Relaxed surfaces of FeWO4 (P2/c)

Miller indices refer to the conventional cell with roughly a = 4.7 Å, b = 5.7 Å, c = 5.0 Å, beta = 90.2°. A slab's termination, or an adsorbate's site, needn't be the most stable one. Unless it was free, the lattice is the bulk crystal's, which may come from another functional.

A (010) slab (8 Fe, 32 O and 8 W atoms), relaxed in r2SCAN+U:
48
Lattice="4.9951 0 0 0.0249 9.5253 0 0 0 24.6941" pbc="T T F"
O 2.861 1.237 7.403
O 4.652 3.705 7.401
O 2.873 6 7.402
O 4.664 8.469 7.4
Fe 1.259 2.47 7.854
Fe 1.271 7.232 7.853
W 3.758 0.095 8.438
W 3.77 4.858 8.438
O 0.294 1.12 8.92
O 2.223 3.824 8.919
O 0.307 5.883 8.919
O 2.235 8.587 8.917
O 2.829 1.085 10.14
O 4.704 3.827 10.127
O 2.843 5.846 10.14
O 4.716 8.591 10.125
W 1.256 0.038 10.562
W 1.269 4.801 10.563
Fe 3.75 2.393 11.37
Fe 3.762 7.154 11.374
O 0.541 1.262 11.676
O 1.994 3.6 11.659
O 0.552 6.025 11.677
O 2.012 8.364 11.657
O 4.45 3.506 13.035
O 4.468 8.268 13.037
O 2.998 1.17 13.061
O 3.007 5.932 13.061
Fe 1.243 2.375 13.342
Fe 1.258 7.141 13.342
W 3.739 4.731 14.152
W 3.751 9.493 14.152
O 0.294 0.942 14.583
O 2.165 3.686 14.574
O 0.304 5.704 14.585
O 2.179 8.447 14.576
O 2.774 0.946 15.797
O 4.698 3.649 15.793
O 2.786 5.706 15.798
O 4.715 8.415 15.793
W 1.237 4.673 16.275
W 1.252 9.44 16.275
Fe 3.736 2.302 16.863
Fe 3.749 7.064 16.857
O 0.342 1.066 17.311
O 2.133 3.53 17.311
O 0.355 5.828 17.311
O 2.147 8.297 17.312

A (010) slab with OH added as an adsorbate (8 Fe, 1 H, 33 O and 8 W atoms, net moment 1 μB), relaxed in r2SCAN+U with the first 16 atoms held:
50
Lattice="4.9951 0 0 0.0249 9.5253 0 0 0 24.6941" pbc="T T F"
O 4.638 3.631 6.135
O 2.863 5.929 6.149
O 4.65 8.396 6.135
O 2.851 1.168 6.151
Fe 1.25 2.402 6.596
Fe 1.263 7.165 6.596
W 3.749 0.02 7.181
W 3.761 4.782 7.18
O 0.289 1.046 7.656
O 2.217 3.751 7.67
O 0.301 5.808 7.655
O 2.229 8.514 7.669
O 2.818 1.017 8.891
O 4.694 3.759 8.858
O 2.83 5.779 8.89
O 4.706 8.523 8.858
W 1.252 4.754 9.301
W 1.27 9.504 9.303
Fe 3.738 2.356 10.117
Fe 3.75 7.122 10.134
O 0.509 1.212 10.372
O 1.959 3.548 10.428
O 0.515 5.976 10.381
O 1.979 8.312 10.443
O 3.031 1.22 11.835
O 4.434 3.546 11.756
O 2.994 5.981 11.818
O 4.492 8.318 11.762
Fe 1.243 2.356 12.039
Fe 1.246 7.12 12.084
W 3.799 0.009 12.905
W 3.691 4.723 12.888
O 0.388 1.014 13.282
O 2.126 3.762 13.293
O 0.286 5.758 13.298
O 2.258 8.544 13.337
O 4.6 3.72 14.548
O 2.744 5.801 14.54
O 4.78 8.506 14.523
O 2.892 1.074 14.6
W 1.187 4.802 14.979
W 1.35 9.522 14.995
Fe 3.759 7.16 15.596
Fe 3.732 2.44 15.784
O 0.448 1.157 15.989
O 2.004 3.594 15.971
O 0.314 5.934 16.039
O 2.199 8.376 16.063
O 3.891 2.632 17.576
H 4.688 2.242 17.954

A (010) slab with OH added as an adsorbate (8 Fe, 1 H, 33 O and 8 W atoms, net moment 1 μB), relaxed in r2SCAN+U with the first 16 atoms held:
50
Lattice="4.9951 0 0 0.0249 9.5253 0 0 0 24.6941" pbc="T T F"
O 4.638 3.631 6.135
O 2.863 5.929 6.149
O 4.65 8.396 6.135
O 2.851 1.168 6.151
Fe 1.25 2.402 6.596
Fe 1.263 7.165 6.596
W 3.749 0.02 7.181
W 3.761 4.782 7.18
O 0.289 1.046 7.656
O 2.217 3.751 7.67
O 0.301 5.808 7.655
O 2.229 8.514 7.669
O 2.818 1.017 8.891
O 4.694 3.759 8.858
O 2.83 5.779 8.89
O 4.706 8.523 8.858
W 1.251 4.754 9.302
W 1.269 9.505 9.304
Fe 3.737 2.354 10.114
Fe 3.749 7.121 10.13
O 0.51 1.212 10.375
O 1.958 3.547 10.427
O 0.517 5.976 10.383
O 1.977 8.313 10.443
O 3.032 1.218 11.835
O 4.436 3.546 11.751
O 2.997 5.98 11.816
O 4.491 8.319 11.76
Fe 1.241 2.354 12.046
Fe 1.246 7.119 12.089
W 3.798 0.007 12.906
W 3.695 4.722 12.885
O 0.384 1.015 13.288
O 2.132 3.761 13.293
O 0.288 5.756 13.3
O 2.259 8.542 13.341
O 4.606 3.718 14.54
O 2.748 5.797 14.54
O 4.782 8.503 14.521
O 2.888 1.074 14.606
W 1.192 4.798 14.981
W 1.35 9.518 15.001
Fe 3.762 7.157 15.599
Fe 3.743 2.449 15.781
O 0.446 1.147 16.001
O 2.002 3.582 15.97
O 0.322 5.933 16.04
O 2.198 8.369 16.066
O 3.956 2.741 17.554
H 4.767 2.378 17.93

A (010) slab with O added as an adsorbate (8 Fe, 33 O and 8 W atoms), relaxed in r2SCAN+U with the first 16 atoms held:
49
Lattice="4.9951 0 0 0.0249 9.5253 0 0 0 24.6941" pbc="T T F"
O 4.638 3.631 6.135
O 2.863 5.929 6.149
O 4.65 8.396 6.135
O 2.851 1.168 6.151
Fe 1.25 2.402 6.596
Fe 1.263 7.165 6.596
W 3.749 0.02 7.181
W 3.761 4.782 7.18
O 0.289 1.046 7.656
O 2.217 3.751 7.67
O 0.301 5.808 7.655
O 2.229 8.514 7.669
O 2.818 1.017 8.891
O 4.694 3.759 8.858
O 2.83 5.779 8.89
O 4.706 8.523 8.858
W 1.252 4.753 9.301
W 1.269 9.506 9.303
Fe 3.738 2.357 10.118
Fe 3.748 7.12 10.13
O 0.507 1.211 10.373
O 1.959 3.548 10.43
O 0.514 5.975 10.38
O 1.977 8.31 10.442
O 3.027 1.215 11.821
O 4.432 3.542 11.769
O 2.995 5.973 11.818
O 4.489 8.31 11.758
Fe 1.242 2.359 12.043
Fe 1.246 7.115 12.081
W 3.792 0.004 12.893
W 3.694 4.727 12.898
O 0.378 1.01 13.273
O 2.132 3.759 13.309
O 0.291 5.755 13.3
O 2.252 8.543 13.332
O 2.752 5.812 14.534
O 4.772 8.51 14.522
O 2.883 1.074 14.571
O 4.616 3.72 14.567
W 1.196 4.809 14.989
W 1.34 9.52 14.987
Fe 3.756 7.166 15.618
Fe 3.739 2.399 15.753
O 0.456 1.178 15.972
O 2.034 3.629 15.998
O 0.32 5.95 16.039
O 2.196 8.38 16.053
O 3.729 2.343 17.538

A (010) slab with O added as an adsorbate (8 Fe, 33 O and 8 W atoms), relaxed in r2SCAN+U with the first 16 atoms held:
49
Lattice="4.9951 0 0 0.0249 9.5253 0 0 0 24.6941" pbc="T T F"
O 4.638 3.631 6.135
O 2.863 5.929 6.149
O 4.65 8.396 6.135
O 2.851 1.168 6.151
Fe 1.25 2.402 6.596
Fe 1.263 7.165 6.596
W 3.749 0.02 7.181
W 3.761 4.782 7.18
O 0.289 1.046 7.656
O 2.217 3.751 7.67
O 0.301 5.808 7.655
O 2.229 8.514 7.669
O 2.818 1.017 8.891
O 4.694 3.759 8.858
O 2.83 5.779 8.89
O 4.706 8.523 8.858
W 1.255 4.746 9.304
W 1.267 9.512 9.303
Fe 3.734 2.357 10.126
Fe 3.752 7.12 10.118
O 0.508 1.21 10.384
O 1.952 3.55 10.447
O 0.52 5.978 10.375
O 1.981 8.313 10.433
O 4.439 3.535 11.741
O 4.492 8.327 11.744
O 3.003 1.212 11.833
O 3.03 5.98 11.799
Fe 1.229 2.348 12.08
Fe 1.268 7.114 12.06
W 3.745 4.739 12.886
W 3.782 9.506 12.893
O 0.311 1.035 13.346
O 0.367 5.744 13.294
O 2.218 8.516 13.322
O 2.189 3.735 13.375
O 4.672 3.773 14.45
O 2.822 5.83 14.476
O 4.756 8.458 14.469
O 2.789 1.019 14.589
W 1.261 4.797 14.98
W 1.312 9.458 15.022
Fe 3.963 2.324 15.528
Fe 3.759 7.149 15.573
O 0.408 6.01 15.939
O 0.327 0.958 16.11
O 2.196 8.317 16.066
O 2.612 3.928 16.212
O 1.272 3.369 16.272

A (010) slab with O added as an adsorbate (8 Fe, 33 O and 8 W atoms, net moment 0.1 μB), relaxed in r2SCAN+U with the first 16 atoms held:
49
Lattice="4.9951 0 0 0.0249 9.5253 0 0 0 24.6941" pbc="T T F"
O 4.638 3.631 6.135
O 2.863 5.929 6.149
O 4.65 8.396 6.135
O 2.851 1.168 6.151
Fe 1.25 2.402 6.596
Fe 1.263 7.165 6.596
W 3.749 0.02 7.181
W 3.761 4.782 7.18
O 0.289 1.046 7.656
O 2.217 3.751 7.67
O 0.301 5.808 7.655
O 2.229 8.514 7.669
O 2.818 1.017 8.891
O 4.694 3.759 8.858
O 2.83 5.779 8.89
O 4.706 8.523 8.858
W 1.252 4.757 9.302
W 1.269 9.503 9.303
Fe 3.741 2.361 10.109
Fe 3.747 7.115 10.14
O 0.51 1.216 10.367
O 1.959 3.548 10.426
O 0.521 5.975 10.389
O 1.972 8.308 10.443
O 3.021 1.21 11.78
O 4.439 3.536 11.777
O 3.007 5.957 11.82
O 4.48 8.296 11.758
Fe 1.243 2.367 12.038
Fe 1.253 7.116 12.102
W 3.775 0.013 12.876
W 3.705 4.72 12.917
O 0.367 1.015 13.234
O 2.138 3.75 13.308
O 0.303 5.749 13.313
O 2.233 8.547 13.326
O 2.86 1.103 14.488
O 2.751 5.815 14.516
O 4.756 8.556 14.524
O 4.628 3.703 14.588
W 1.299 0.057 14.976
W 1.201 4.779 14.995
Fe 3.746 7.182 15.573
Fe 3.693 2.32 15.815
O 0.432 1.285 15.919
O 2.143 3.662 16.001
O 0.336 5.939 16.033
O 2.17 8.427 16.027
O 3.198 1.588 17.166

A (010) slab with O2H added as an adsorbate (8 Fe, 1 H, 34 O and 8 W atoms, net moment 1 μB), relaxed in r2SCAN+U with the first 16 atoms held:
51
Lattice="4.9951 0 0 0.0249 9.5253 0 0 0 24.6941" pbc="T T F"
O 4.638 3.631 6.135
O 2.863 5.929 6.149
O 4.65 8.396 6.135
O 2.851 1.168 6.151
Fe 1.25 2.402 6.596
Fe 1.263 7.165 6.596
W 3.749 0.02 7.181
W 3.761 4.782 7.18
O 0.289 1.046 7.656
O 2.217 3.751 7.67
O 0.301 5.808 7.655
O 2.229 8.514 7.669
O 2.818 1.017 8.891
O 4.694 3.759 8.858
O 2.83 5.779 8.89
O 4.706 8.523 8.858
W 1.252 4.752 9.302
W 1.27 9.504 9.303
Fe 3.738 2.352 10.12
Fe 3.751 7.122 10.13
O 0.51 1.21 10.375
O 1.96 3.546 10.427
O 0.516 5.976 10.38
O 1.979 8.311 10.441
O 3.036 1.219 11.844
O 4.439 3.544 11.75
O 3 5.981 11.812
O 4.49 8.321 11.761
Fe 1.243 2.349 12.044
Fe 1.246 7.121 12.084
W 3.798 0.002 12.914
W 3.701 4.726 12.881
O 0.388 1.012 13.3
O 2.133 3.761 13.286
O 0.293 5.754 13.293
O 2.257 8.536 13.337
O 4.614 3.706 14.529
O 2.762 5.78 14.544
O 4.782 8.497 14.521
O 2.877 1.068 14.608
W 1.202 4.776 14.973
W 1.354 9.521 15.008
Fe 3.776 7.145 15.578
Fe 3.752 2.467 15.796
O 0.421 1.111 16.036
O 2.016 3.56 15.961
O 0.328 5.908 16.033
O 2.203 8.358 16.058
O 4.193 3.04 17.535
O 3.506 1.798 17.837
H 4.264 1.209 18.001

A (010) slab with O2H added as an adsorbate (8 Fe, 1 H, 34 O and 8 W atoms, net moment 1 μB), relaxed in r2SCAN+U with the first 16 atoms held:
51
Lattice="4.9951 0 0 0.0249 9.5253 0 0 0 24.6941" pbc="T T F"
O 4.638 3.631 6.135
O 2.863 5.929 6.149
O 4.65 8.396 6.135
O 2.851 1.168 6.151
Fe 1.25 2.402 6.596
Fe 1.263 7.165 6.596
W 3.749 0.02 7.181
W 3.761 4.782 7.18
O 0.289 1.046 7.656
O 2.217 3.751 7.67
O 0.301 5.808 7.655
O 2.229 8.514 7.669
O 2.818 1.017 8.891
O 4.694 3.759 8.858
O 2.83 5.779 8.89
O 4.706 8.523 8.858
W 1.252 4.754 9.301
W 1.269 9.506 9.303
Fe 3.74 2.36 10.117
Fe 3.748 7.117 10.134
O 0.508 1.215 10.369
O 1.96 3.55 10.432
O 0.515 5.974 10.382
O 1.975 8.309 10.442
O 3.021 1.212 11.798
O 4.436 3.544 11.782
O 3 5.965 11.824
O 4.484 8.301 11.757
Fe 1.244 2.371 12.041
Fe 1.25 7.113 12.086
W 3.782 0.008 12.878
W 3.705 4.732 12.915
O 0.37 1.014 13.251
O 2.139 3.76 13.329
O 0.296 5.763 13.313
O 2.241 8.544 13.332
O 2.869 1.082 14.525
O 2.753 5.823 14.537
O 4.765 8.536 14.528
O 4.63 3.726 14.594
W 1.306 0.026 14.979
W 1.207 4.798 15.009
Fe 3.754 7.182 15.588
Fe 3.732 2.342 15.769
O 0.446 1.241 15.942
O 2.104 3.669 16.033
O 0.329 5.951 16.048
O 2.179 8.415 16.053
O 3.22 1.84 17.489
O 3.87 0.735 18.087
H 3.313 0.629 18.872

A (010) slab with O2H added as an adsorbate (8 Fe, 1 H, 34 O and 8 W atoms, net moment 1 μB), relaxed in r2SCAN+U with the first 16 atoms held:
51
Lattice="4.9951 0 0 0.0249 9.5253 0 0 0 24.6941" pbc="T T F"
O 4.638 3.631 6.135
O 2.863 5.929 6.149
O 4.65 8.396 6.135
O 2.851 1.168 6.151
Fe 1.25 2.402 6.596
Fe 1.263 7.165 6.596
W 3.749 0.02 7.181
W 3.761 4.782 7.18
O 0.289 1.046 7.656
O 2.217 3.751 7.67
O 0.301 5.808 7.655
O 2.229 8.514 7.669
O 2.818 1.017 8.891
O 4.694 3.759 8.858
O 2.83 5.779 8.89
O 4.706 8.523 8.858
W 1.252 4.752 9.302
W 1.269 9.506 9.303
Fe 3.738 2.353 10.118
Fe 3.75 7.122 10.131
O 0.509 1.212 10.374
O 1.96 3.546 10.429
O 0.517 5.975 10.381
O 1.978 8.313 10.442
O 4.443 3.547 11.75
O 3.028 1.219 11.838
O 3.002 5.982 11.818
O 4.487 8.318 11.761
Fe 1.243 2.353 12.047
Fe 1.249 7.124 12.081
W 3.788 0.001 12.909
W 3.708 4.726 12.884
O 0.375 1.016 13.288
O 2.143 3.764 13.291
O 0.302 5.759 13.297
O 2.246 8.54 13.341
O 4.624 3.723 14.529
O 2.764 5.798 14.546
O 4.77 8.505 14.523
O 2.868 1.073 14.598
W 1.313 0.005 15.003
W 1.21 4.797 14.974
Fe 3.766 7.162 15.612
Fe 3.783 2.441 15.76
O 0.407 1.15 16.001
O 2.024 3.576 15.967
O 0.334 5.924 16.035
O 2.189 8.379 16.063
O 4.042 2.712 17.581
H 2.501 3.592 18.203
O 3.447 3.805 18.247

A (010) slab with O2H added as an adsorbate (8 Fe, 1 H, 34 O and 8 W atoms, net moment 1 μB), relaxed in r2SCAN+U with the first 16 atoms held:
51
Lattice="4.9951 0 0 0.0249 9.5253 0 0 0 24.6941" pbc="T T F"
O 4.638 3.631 6.135
O 2.863 5.929 6.149
O 4.65 8.396 6.135
O 2.851 1.168 6.151
Fe 1.25 2.402 6.596
Fe 1.263 7.165 6.596
W 3.749 0.02 7.181
W 3.761 4.782 7.18
O 0.289 1.046 7.656
O 2.217 3.751 7.67
O 0.301 5.808 7.655
O 2.229 8.514 7.669
O 2.818 1.017 8.891
O 4.694 3.759 8.858
O 2.83 5.779 8.89
O 4.706 8.523 8.858
W 1.251 4.753 9.302
W 1.269 9.505 9.304
Fe 3.736 2.352 10.114
Fe 3.749 7.122 10.129
O 0.511 1.211 10.376
O 1.958 3.546 10.428
O 0.517 5.976 10.384
O 1.977 8.313 10.443
O 4.438 3.547 11.746
O 3.033 1.22 11.838
O 2.997 5.982 11.815
O 4.49 8.323 11.759
Fe 1.241 2.349 12.048
Fe 1.245 7.123 12.089
W 3.794 0.003 12.91
W 3.696 4.721 12.879
O 0.382 1.018 13.298
O 2.132 3.763 13.288
O 0.287 5.758 13.3
O 2.258 8.538 13.342
O 4.606 3.716 14.53
O 2.748 5.795 14.541
O 4.78 8.505 14.516
O 2.871 1.08 14.604
W 1.322 0.012 15.008
W 1.192 4.797 14.975
Fe 3.763 7.161 15.574
Fe 3.744 2.477 15.792
O 0.411 1.124 16.032
O 1.997 3.577 15.965
O 0.314 5.923 16.039
O 2.194 8.373 16.062
O 4.144 3.01 17.552
O 3.424 1.781 17.83
H 4.16 1.175 18.017

A (010) slab with O2H added as an adsorbate (8 Fe, 1 H, 34 O and 8 W atoms, net moment 1 μB), relaxed in r2SCAN+U with the first 16 atoms held:
51
Lattice="4.9951 0 0 0.0249 9.5253 0 0 0 24.6941" pbc="T T F"
O 4.638 3.631 6.135
O 2.863 5.929 6.149
O 4.65 8.396 6.135
O 2.851 1.168 6.151
Fe 1.25 2.402 6.596
Fe 1.263 7.165 6.596
W 3.749 0.02 7.181
W 3.761 4.782 7.18
O 0.289 1.046 7.656
O 2.217 3.751 7.67
O 0.301 5.808 7.655
O 2.229 8.514 7.669
O 2.818 1.017 8.891
O 4.694 3.759 8.858
O 2.83 5.779 8.89
O 4.706 8.523 8.858
W 1.251 4.753 9.302
W 1.268 9.506 9.304
Fe 3.735 2.356 10.114
Fe 3.746 7.12 10.129
O 0.511 1.212 10.375
O 1.959 3.548 10.43
O 0.518 5.976 10.382
O 1.976 8.312 10.442
O 4.441 3.547 11.749
O 3.026 1.219 11.828
O 3.001 5.977 11.82
O 4.486 8.318 11.758
Fe 1.24 2.358 12.05
Fe 1.246 7.118 12.086
W 3.786 0.005 12.9
W 3.709 4.724 12.889
O 0.371 1.017 13.286
O 2.147 3.757 13.308
O 0.299 5.762 13.3
O 2.248 8.54 13.339
O 4.64 3.721 14.526
O 2.761 5.791 14.547
O 4.769 8.511 14.519
O 2.864 1.078 14.587
W 1.314 0.003 14.996
W 1.202 4.792 14.986
Fe 3.759 7.164 15.595
Fe 3.793 2.405 15.769
O 0.427 1.156 16.003
O 2.011 3.589 16.017
O 0.331 5.938 16.029
O 2.19 8.378 16.058
O 4.094 2.874 17.539
H 2.374 3.533 17.849
O 3.131 3.32 18.433

A (010) slab (8 Fe, 32 O and 8 W atoms), relaxed in r2SCAN+U with the first 16 atoms held:
48
Lattice="4.9951 0 0 0.0249 9.5253 0 0 0 24.6941" pbc="T T F"
O 4.638 3.631 6.135
O 2.863 5.929 6.149
O 4.65 8.396 6.135
O 2.851 1.168 6.151
Fe 1.25 2.402 6.596
Fe 1.263 7.165 6.596
W 3.749 0.02 7.181
W 3.761 4.782 7.18
O 0.289 1.046 7.656
O 2.217 3.751 7.67
O 0.301 5.808 7.655
O 2.229 8.514 7.669
O 2.818 1.017 8.891
O 4.694 3.759 8.858
O 2.83 5.779 8.89
O 4.706 8.523 8.858
W 1.254 4.748 9.304
W 1.266 9.511 9.304
Fe 3.736 2.357 10.119
Fe 3.749 7.12 10.119
O 0.508 1.212 10.38
O 1.959 3.549 10.438
O 0.52 5.975 10.38
O 1.972 8.311 10.438
O 3.006 1.213 11.812
O 4.457 3.55 11.754
O 3.017 5.976 11.813
O 4.47 8.312 11.755
Fe 1.239 2.357 12.074
Fe 1.251 7.12 12.074
W 3.751 4.749 12.889
W 3.764 9.511 12.888
O 0.32 1.017 13.303
O 2.196 3.76 13.333
O 0.333 5.78 13.303
O 2.208 8.523 13.334
O 2.786 1.046 14.537
O 4.715 3.75 14.523
O 2.798 5.809 14.537
O 4.727 8.513 14.522
W 1.252 0.019 15.013
W 1.264 4.783 15.013
Fe 3.748 2.402 15.596
Fe 3.761 7.165 15.597
O 0.353 1.167 16.043
O 0.365 5.929 16.044
O 2.142 3.632 16.056
O 2.154 8.395 16.058
